Relaxed surfaces of CsHf8N10 (P21/m)

Miller indices refer to the conventional cell with roughly a = 5.6 Å, b = 6.4 Å, c = 15.3 Å, beta = 97.0°. A slab's termination, or an adsorbate's site, needn't be the most stable one. Unless it was free, the lattice is the bulk crystal's, which may come from another functional.

A (12-3) slab (10 Cs, 80 Hf and 100 N atoms), relaxed in r2SCAN+rVV10 with the first 72 atoms held:
190
Lattice="12.8886 0 0 -0.2194 17.0025 0 0 0 28.8752" pbc="T T F"
Hf 2.419 4.672 12.32
Hf 5.638 4.667 12.32
Hf 8.858 4.665 12.327
Hf 12.086 4.669 12.326
N 0.806 6.221 12.59
N 4.028 6.219 12.586
N 7.249 6.221 12.591
N 10.476 6.222 12.592
Hf 2.42 8.011 12.742
Hf 8.86 8.008 12.736
Hf 12.077 8.029 12.735
Hf 5.647 7.977 12.751
Cs 8.989 11.927 12.788
N 0.807 9.204 13.188
N 4.038 9.175 13.193
N 7.249 9.202 13.183
N 10.463 9.208 13.189
N 11.873 15.247 13.433
N 2.199 15.253 13.439
N 5.409 15.28 13.429
N 8.64 15.251 13.434
Cs 0.459 12.528 13.834
Hf 0.587 16.447 13.886
Hf 7.028 16.444 13.879
Hf 10.259 16.426 13.887
Hf 3.8 16.478 13.871
N 2.418 1.232 14.031
N 5.639 1.234 14.036
N 8.861 1.232 14.031
N 12.079 1.231 14.03
Hf 0.808 2.787 14.295
Hf 4.029 2.786 14.301
Hf 7.248 2.781 14.302
Hf 10.47 2.783 14.296
N 2.417 4.347 14.56
N 5.641 4.347 14.559
N 8.861 4.347 14.56
N 12.082 4.347 14.561
Hf 0.805 5.909 14.819
Hf 4.025 5.907 14.825
Hf 7.252 5.911 14.825
Hf 10.474 5.914 14.819
N 2.416 7.463 15.09
N 5.643 7.464 15.091
N 8.861 7.463 15.089
N 12.084 7.461 15.085
Hf 0.814 9.219 15.249
Hf 4.027 9.25 15.235
Hf 7.244 9.271 15.233
Hf 10.475 9.253 15.241
Cs 4.156 13.169 15.287
N 2.415 10.444 15.682
N 8.863 10.447 15.686
N 12.094 10.417 15.692
N 5.63 10.451 15.688
N 0.576 16.522 15.928
N 3.807 16.493 15.933
N 7.04 16.489 15.932
N 10.254 16.495 15.938
Cs 8.514 13.77 16.333
Hf 2.414 0.684 16.378
Hf 5.646 0.666 16.386
Hf 8.862 0.687 16.384
Hf 12.075 0.717 16.37
N 0.806 2.476 16.534
N 4.028 2.474 16.53
N 7.246 2.473 16.528
N 10.474 2.474 16.529
Hf 2.415 4.023 16.8
Hf 5.637 4.025 16.795
Hf 8.864 4.029 16.794
Hf 12.085 4.028 16.8
Cs 9.537 10.265 7.856
N 8.653 13.043 8.213
N 2.16 13.086 8.249
N 11.856 12.998 8.299
N 5.409 13.052 8.27
N 0.78 5.371 8.507
N 8.891 6.874 8.488
Hf 7.035 14.019 8.765
Hf 10.256 14.024 8.786
Hf 0.552 14.081 8.758
Hf 3.789 14.053 8.751
N 2.187 15.994 9.146
N 5.413 15.963 9.144
N 8.638 15.973 9.14
N 11.866 15.989 9.125
Hf 0.81 0.34 9.454
Hf 4.027 0.281 9.476
Hf 7.239 0.273 9.468
Hf 10.468 0.288 9.462
Hf 0.795 3.735 9.531
N 2.425 1.949 9.593
N 5.646 1.903 9.603
N 8.848 1.909 9.616
N 12.06 1.952 9.601
Cs 0.795 10.67 9.813
Hf 10.319 6.743 9.927
Hf 7.461 6.753 9.903
Hf 4.039 3.438 9.967
Hf 7.231 3.447 9.971
Hf 10.46 3.452 9.967
N 5.651 4.944 10.07
N 8.826 4.877 10.208
Hf 0.763 6.63 10.159
N 2.598 4.919 10.267
N 11.89 4.913 10.275
Hf 4.075 6.648 10.416
Cs 5.186 10.995 10.533
N 5.674 7.846 10.643
N 12.065 7.86 10.586
N 2.427 7.836 10.659
N 8.873 7.892 10.797
N 0.576 14.016 10.871
N 3.801 13.99 10.856
N 7.039 13.984 10.869
N 10.241 14.034 10.879
Hf 2.2 15.129 11.343
Hf 8.626 15.161 11.338
Hf 11.858 15.154 11.344
Hf 5.416 15.1 11.353
N 4.015 0.03 11.538
N 7.249 0.012 11.538
N 10.478 0.04 11.533
N 0.8 0.058 11.521
Hf 2.402 1.61 11.858
Hf 5.646 1.578 11.881
Hf 8.836 1.566 11.88
Hf 12.103 1.598 11.865
N 0.802 3.127 12.055
N 4.03 3.111 12.078
N 7.254 3.117 12.082
N 10.461 3.101 12.073
N 0.805 5.569 17.015
N 4.03 5.571 17.004
N 7.244 5.584 17.026
N 10.477 5.57 17.018
Hf 2.422 7.092 17.286
Hf 5.633 7.107 17.29
Hf 8.864 7.097 17.288
Hf 12.082 7.093 17.28
N 0.806 8.688 17.596
N 3.998 8.722 17.611
N 7.249 8.724 17.623
N 10.502 8.715 17.618
Hf 2.429 10.478 17.742
Hf 5.658 10.511 17.739
Hf 8.853 10.474 17.748
Hf 12.061 10.47 17.74
Cs 12.216 14.597 18.204
N 10.47 11.645 18.333
N 4.023 11.653 18.322
N 7.262 11.664 18.257
N 0.797 11.622 18.433
N 2.43 0.829 18.471
N 5.635 0.833 18.484
N 8.852 0.847 18.482
N 12.082 0.843 18.461
Hf 0.809 2.097 18.67
Hf 4.024 2.125 18.665
Hf 7.248 2.125 18.665
Hf 10.473 2.113 18.666
Cs 3.875 14.991 18.919
N 2.425 3.694 19.073
N 5.646 3.713 19.067
N 8.852 3.716 19.084
N 12.08 3.698 19.071
Hf 4.025 5.287 19.145
Hf 0.81 5.255 19.15
Hf 7.252 5.284 19.16
Hf 10.471 5.275 19.156
N 2.423 6.745 19.611
N 12.077 6.741 19.593
N 5.658 6.802 19.588
N 8.844 6.796 19.594
Hf 0.808 8.228 19.66
Hf 4.001 8.306 19.669
Hf 10.498 8.3 19.677
Hf 7.249 8.361 19.689
N 8.898 9.788 20.044
N 2.363 9.762 20.076
N 5.606 9.805 20.056
N 12.135 9.752 20.098
Hf 0.807 11.166 20.335
Hf 4.191 11.422 20.336
Hf 10.307 11.413 20.343
Hf 7.238 11.627 20.32
Cs 7.705 15.29 20.627
N 5.596 12.683 20.798
N 8.889 12.623 20.881

A (102) slab (6 Cs, 48 Hf and 60 N atoms), relaxed in r2SCAN+rVV10 with the first 38 atoms held:
114
Lattice="6.4444 0 0 0 19.8707 0 0 0 28.525" pbc="T T F"
Cs 1.611 19.793 12.466
Hf 0.004 4.185 12.923
Hf 3.218 4.185 12.923
N 1.611 2.935 13.103
N 4.833 2.925 13.066
N 1.611 5.961 13.196
N 4.833 5.96 13.197
Hf 3.226 7.531 13.301
Hf 6.441 7.531 13.301
N 1.611 9.11 13.414
N 4.833 9.114 13.411
Hf 0.004 10.693 13.524
Hf 3.219 10.693 13.524
N 1.611 12.265 13.628
N 4.833 12.263 13.629
N 4.833 15.289 13.722
N 1.611 15.299 13.759
Hf 3.226 14.04 13.902
Hf 6.44 14.04 13.902
Cs 4.833 18.302 14.359
Hf 4.833 2.382 15.042
Hf 1.611 2.412 15.09
N 0.003 1.127 15.214
N 3.219 1.127 15.214
N 3.226 4.165 15.336
N 6.441 4.165 15.336
Hf 1.611 5.743 15.439
Hf 4.833 5.733 15.438
N 0 7.319 15.551
N 3.222 7.319 15.551
Hf 1.611 8.905 15.664
Hf 4.833 8.895 15.662
N 0.004 10.473 15.765
N 3.218 10.473 15.765
N 3.225 13.511 15.887
N 6.441 13.511 15.887
Hf 4.833 12.226 16.012
Hf 1.611 12.256 16.059
Cs 1.611 3.575 8.374
N 1.611 6.637 8.821
N 4.833 6.646 8.791
Hf -0.001 7.924 8.921
Hf 3.223 7.924 8.921
N 1.611 9.591 8.878
N 4.833 9.594 8.879
Hf 0 11.106 9.177
Hf 3.222 11.106 9.177
N 1.611 12.677 9.153
N 4.833 12.677 9.15
N 4.833 18.7 9.203
Hf 0.002 14.297 9.408
Hf 3.22 14.297 9.408
N 4.833 15.647 9.427
N 1.611 15.696 9.387
N 1.611 18.839 9.453
Hf 0.024 17.647 9.552
Hf 3.198 17.647 9.552
Cs 4.833 1.482 10.218
Hf 4.833 5.93 10.739
Hf 1.611 6.016 10.833
N 0.021 4.706 10.907
N 3.202 4.706 10.907
N 3.229 7.737 11.038
N 6.438 7.737 11.038
Hf 1.611 9.394 11.206
Hf 4.833 9.378 11.209
N 3.224 10.941 11.3
N 6.443 10.941 11.3
Hf 1.611 12.462 11.448
Hf 4.833 12.458 11.445
N 0.008 14.062 11.475
N 3.214 14.062 11.475
N 3.225 17.155 11.587
N 6.441 17.155 11.587
Hf 4.833 15.905 11.736
Hf 1.611 15.927 11.795
Cs 1.611 16.079 17
Hf 0.008 0.499 17.199
Hf 3.214 0.499 17.199
N 4.833 19.16 17.347
N 1.611 19.158 17.418
N 1.611 2.376 17.475
N 4.833 2.377 17.476
Hf 3.228 3.972 17.511
Hf 6.439 3.972 17.511
N 1.611 5.489 17.675
N 4.833 5.493 17.667
Hf -0.001 7.048 17.75
Hf 3.223 7.048 17.75
N 1.611 8.678 17.922
N 4.833 8.676 17.924
N 1.611 11.713 18.033
N 4.833 11.713 18.013
Hf -0.001 10.504 18.229
Hf 3.223 10.504 18.229
Hf 4.833 18.647 19.376
N -0.001 0.764 19.549
N 3.223 0.764 19.549
Hf 1.611 2.126 19.542
Hf 4.833 2.123 19.541
Cs 4.833 14.836 19.539
Hf 1.611 18.653 19.459
N 3.23 17.526 19.638
N 6.436 17.526 19.638
N 0.001 3.75 19.8
N 3.221 3.75 19.8
Hf 1.611 5.318 19.791
Hf 4.833 5.315 19.787
N 0.001 6.809 20.066
N 3.221 6.809 20.066
Hf 1.611 8.507 20.052
Hf 4.833 8.506 20.053
N 3.223 9.743 20.157
N 6.443 9.743 20.157

A (11-2) slab (6 Cs, 48 Hf and 60 N atoms), relaxed in r2SCAN+rVV10 with the first 44 atoms held:
114
Lattice="8.5251 0 0 2.2699 16.8518 0 0 0 27.7133" pbc="T T F"
Hf 4.873 4.026 11.766
Hf 2.875 14.964 11.847
N 9.57 14.058 11.9
N 3.045 2.712 12.002
N 7.315 8.219 12.103
Hf 1.216 1.399 12.238
Hf 5.484 7.312 12.156
N 7.918 0.105 12.465
N 3.654 5.774 12.495
Hf 1.83 4.475 12.724
Hf 8.353 15.451 12.794
N 6.535 14.481 12.859
N 8.527 3.164 12.953
Hf 2.431 7.784 13.104
N 4.265 8.702 13.054
Hf 6.701 1.856 13.189
N 4.873 0.555 13.413
N 9.139 6.226 13.448
Hf 7.305 4.924 13.679
Cs 4.609 12.014 13.761
N 3.495 14.926 13.804
Hf 5.317 15.871 13.758
N 5.481 3.617 13.907
N 9.736 9.159 14.011
Hf 3.656 2.309 14.136
Hf 7.914 8.214 14.057
Cs 8.622 12.071 14.053
N 1.823 1.007 14.367
N 6.089 6.678 14.402
Hf 4.261 5.377 14.626
Hf 2.275 16.301 14.711
N 8.966 15.383 14.761
N 2.435 4.069 14.862
Hf 4.878 8.634 15.021
N 6.696 9.604 14.956
Hf 0.606 2.758 15.091
N 7.307 1.46 15.32
N 3.044 7.128 15.35
Hf 1.22 5.834 15.577
N 5.916 15.866 15.712
Hf 7.747 16.772 15.659
N 7.916 4.521 15.813
N 3.662 10.027 15.915
Hf 1.831 9.121 15.968
N 2.308 6.043 8.235
N 6.41 0.875 8.364
Hf 9.016 5.374 8.544
Hf 6.978 16.573 8.62
N 5.236 15.353 8.698
N 7.22 4.046 8.791
N 1.824 12.852 8.87
Hf 5.62 2.699 8.983
Hf 3.452 13.976 8.989
N 3.641 1.392 9.143
N 7.896 6.852 9.228
Cs 8.037 10.163 9.38
Hf 6.097 5.829 9.52
Hf 1.871 0.084 9.561
N 4.35 4.382 9.699
N 2.381 15.646 9.681
Hf 9.027 13.91 9.938
Hf 2.559 3.115 9.962
N 7.247 13.024 10.025
N 0.632 1.788 10.128
Hf 3.027 6.331 10.066
Hf 7.358 0.43 10.152
N 4.872 7.311 10.164
Cs 3.547 10.326 10.287
N 7.733 16.021 10.479
N 1.178 4.882 10.569
Hf 7.968 3.501 10.765
N 4.085 13.585 10.833
Hf 6.043 14.358 10.8
N 6.117 2.239 11.015
N 1.864 7.775 11.112
Hf 8.575 6.881 11.219
Hf 4.259 0.998 11.356
N 6.69 5.332 11.515
N 4.691 16.557 11.526
Hf 6.104 3.208 15.998
N 4.285 1.905 16.292
N 8.54 7.531 16.269
Hf 6.694 6.247 16.47
Hf 2.384 0.358 16.595
N 2.841 16.319 16.705
N 4.862 4.976 16.761
Hf 7.191 9.721 17.008
N 9.148 10.489 16.996
Hf 3.001 3.741 17.05
N 1.274 2.351 17.234
N 5.511 8.052 17.346
Hf 3.554 6.785 17.495
Cs 9.703 13.757 17.54
Hf 7.94 0.922 17.744
N 1.837 5.439 17.704
N 8.366 16.784 17.651
N 5.981 11.033 17.812
Hf 8.428 4.147 17.858
Hf 4.201 10.141 17.896
N 6.616 2.865 18.089
N 2.33 8.408 18.122
Hf 9.078 7.112 18.243
Hf 4.864 1.407 18.289
Cs 5.216 13.909 18.42
N 3.069 0.399 18.583
N 7.293 5.826 18.693
Hf 5.412 4.482 18.769
Hf 9.787 10.076 18.833
N 2.87 11.21 18.942
N 3.774 3.207 19.03
N 7.962 8.703 19.095
Hf 6.282 7.567 19.195
Hf 1.949 1.883 19.267
N 8.658 1.219 19.573

A (11-1) slab (6 Cs, 48 Hf and 60 N atoms), relaxed in r2SCAN+rVV10 with the first 40 atoms held:
114
Lattice="8.5251 0 0 -2.6017 15.5189 0 0 0 28.5998" pbc="T T F"
N 2.444 5.721 12.132
N -0.777 11.196 12.329
Hf 1.057 12.099 12.505
N 2.874 13.693 12.554
Hf 4.708 15.012 12.651
N 0.609 0.817 12.75
Hf 2.434 2.14 12.85
N 4.267 3.459 12.946
Hf 6.085 5.053 12.995
N -0.606 5.956 13.172
N 4.698 11.431 13.369
Hf -1.996 12.323 13.54
N -0.166 13.898 13.59
Hf 1.658 15.213 13.687
N 6.088 1.021 13.787
Hf 7.914 2.347 13.879
N 1.217 3.663 13.982
Hf 3.043 5.237 14.025
N 4.865 6.164 14.212
N 1.663 11.606 14.402
Hf 3.482 12.562 14.577
N 5.316 14.102 14.629
Cs -0.262 8.992 14.671
Hf -1.385 15.413 14.726
N 3.045 1.225 14.82
Hf 4.873 2.556 14.914
N 6.697 3.867 15.011
Cs 3.75 8.977 14.968
Hf 0.006 5.407 15.062
N 1.825 6.363 15.237
N -1.377 11.805 15.428
Hf 0.445 12.732 15.615
N 2.271 14.306 15.658
Hf 6.701 0.103 15.761
N 0.002 1.429 15.853
Hf 1.83 2.756 15.953
N 3.654 4.071 16.05
Hf 5.484 5.646 16.099
N 7.315 6.538 16.271
N 4.094 12.013 16.468
N 3.048 10.704 8.033
Hf 4.719 11.611 8.426
N -1.976 13.084 8.505
N 4.19 0.056 8.724
Hf -0.247 14.278 8.716
Hf 6.085 1.354 8.899
N 7.753 2.653 8.894
Hf 1.113 4.004 9.044
N 2.878 4.861 8.953
N -0.035 10.543 9.261
Hf 1.739 11.42 9.356
Cs 2.718 7.972 9.559
N 3.635 13.053 9.587
N 1.306 0.17 9.7
Hf 5.387 14.339 9.688
Hf 3.126 1.485 9.88
N 4.938 2.746 9.913
N -0.038 5.282 10.038
Hf 6.712 4.19 10.081
N 5.351 10.781 10.116
Hf -1.25 11.641 10.297
N 0.463 13.293 10.41
Hf 2.366 14.476 10.499
N 6.651 0.405 10.715
Hf 0.036 1.65 10.712
Hf 3.624 4.584 10.785
Cs -1.351 8.14 10.785
N 1.77 3.074 10.884
N 5.481 5.49 11.041
N 2.294 10.959 11.287
Hf 4.134 11.793 11.455
N 5.933 13.535 11.574
N 3.662 0.578 11.711
Hf -0.772 14.806 11.708
Hf 5.468 1.919 11.879
N 7.292 3.262 11.903
Hf 0.642 4.849 11.987
Hf 5.895 12.896 16.622
Hf 3.673 0.334 16.725
N -0.762 14.504 16.697
N 5.47 1.674 16.889
Hf 7.301 2.951 16.903
N 0.607 4.23 17.032
Hf 2.389 5.947 17.145
N 4.226 6.809 17.3
N 1.052 12.283 17.569
N 4.759 14.677 17.719
Hf 2.916 13.167 17.827
Hf 0.569 0.603 17.891
N 2.483 1.842 17.892
Hf 4.171 3.283 18.108
N 6.064 4.484 18.201
Hf -0.749 6.129 18.3
N 1.175 6.982 18.482
Hf -0.179 13.605 18.517
Cs -0.356 9.753 18.639
N -1.948 12.486 18.582
Hf 6.015 0.77 18.725
N 1.605 15.018 18.695
N 7.836 2.079 18.914
Hf 1.142 3.417 18.918
N 2.901 4.714 19.017
Hf 4.79 6.352 19.231
N 6.561 7.256 19.322
Cs 4.122 9.849 19.251
Hf 5.419 13.777 19.558
Hf 3.057 0.896 19.707
N 3.671 12.87 19.654
N -1.215 15.116 19.717
N 4.944 2.191 19.887
Hf 6.782 3.489 19.891
N -0.016 4.694 20.1
Hf 1.824 6.14 20.167
N 3.488 7.073 20.563

A (11-2) slab (6 Cs, 48 Hf and 60 N atoms), relaxed in r2SCAN+rVV10 with the first 46 atoms held:
114
Lattice="8.5251 0 0 2.2699 16.8518 0 0 0 27.7115" pbc="T T F"
Hf 7.305 4.924 11.773
Cs 4.609 12.014 11.856
N 3.495 14.926 11.898
Hf 5.317 15.871 11.852
N 5.481 3.617 12.002
N 9.736 9.159 12.105
Cs 8.622 12.071 12.148
Hf 3.656 2.309 12.23
Hf 7.914 8.214 12.151
N 1.823 1.007 12.461
N 6.089 6.678 12.496
Hf 4.261 5.377 12.72
Hf 2.275 16.301 12.805
N 8.966 15.383 12.855
N 2.435 4.069 12.956
N 6.696 9.604 13.05
Hf 4.878 8.634 13.115
Hf 0.606 2.758 13.185
N 7.307 1.46 13.414
N 3.044 7.128 13.444
Hf 1.22 5.834 13.671
N 5.916 15.866 13.806
Hf 7.747 16.772 13.753
N 7.916 4.521 13.907
N 3.662 10.027 14.009
Hf 6.088 3.207 14.143
Hf 1.831 9.121 14.062
N 4.264 1.913 14.371
N 8.525 7.582 14.401
Hf 6.702 6.283 14.63
Hf 2.43 0.407 14.7
N 2.881 16.289 14.765
N 4.873 4.973 14.859
Hf 7.303 9.592 15.01
N 9.137 10.51 14.959
Hf 3.047 3.664 15.095
N 1.219 2.363 15.319
N 5.485 8.035 15.354
Hf 3.652 6.732 15.585
Hf 7.919 0.827 15.664
Cs 9.481 13.822 15.667
N 8.367 16.734 15.71
N 1.827 5.425 15.813
N 6.083 10.968 15.917
Hf 4.261 10.023 15.963
Cs 4.968 13.88 15.959
N 4.668 7.213 8.242
N 0.313 1.784 8.359
Cs 3.455 10.442 8.427
Hf 2.948 6.312 8.549
Hf 7.142 0.633 8.612
N 7.663 16.271 8.693
N 1.132 4.959 8.791
N 4.265 13.737 8.889
Hf 8.061 3.612 8.983
Hf 5.905 14.832 9.002
N 6.069 2.295 9.145
N 1.804 7.77 9.227
Hf 8.532 6.732 9.515
Hf 4.292 0.976 9.551
N 6.759 5.289 9.676
N 4.811 16.538 9.674
Hf 2.937 14.831 9.921
Hf 5.004 4.015 9.966
N 9.664 14.011 9.998
N 3.066 2.688 10.126
Hf 5.456 7.292 10.066
Hf 1.262 1.331 10.159
N 7.318 8.19 10.176
N 7.899 0.094 10.48
N 3.631 5.795 10.542
Hf 1.88 4.41 10.758
N 6.524 14.491 10.848
Hf 8.468 15.333 10.788
N 8.56 3.146 11.012
N 4.28 8.697 11.127
Hf 2.463 7.816 11.223
Hf 6.701 1.906 11.358
N 4.858 0.606 11.517
N 9.135 6.239 11.515
Hf 8.547 4.114 16.003
N 6.714 2.806 16.294
N 2.449 8.44 16.277
Hf 9.123 7.149 16.468
Hf 4.842 1.233 16.591
N 3.027 0.353 16.69
N 7.293 5.878 16.767
Hf 9.64 10.556 17.019
N 3.055 11.392 16.98
Hf 5.436 4.642 17.059
N 3.695 3.244 17.261
N 7.947 8.933 17.35
Hf 5.998 7.693 17.489
N 8.524 0.86 17.639
Hf 1.858 1.77 17.745
N 4.277 6.349 17.706
N 8.438 11.86 17.829
Hf 2.337 5.059 17.852
Hf 6.64 11.034 17.913
N 0.554 3.765 18.118
N 4.77 9.327 18.126
Hf 7.301 2.311 18.295
Hf 3.004 8.027 18.251
N 5.508 1.289 18.586
N 1.213 6.735 18.686
Hf 7.847 5.378 18.776
Hf 3.683 11.028 18.82
N 5.303 12.136 18.921
N 6.211 4.104 19.03
N 1.88 9.591 19.103
Hf 8.719 8.461 19.208
Hf 4.364 2.753 19.263
Cs 6.095 15.481 19.405
N 2.646 1.851 19.567
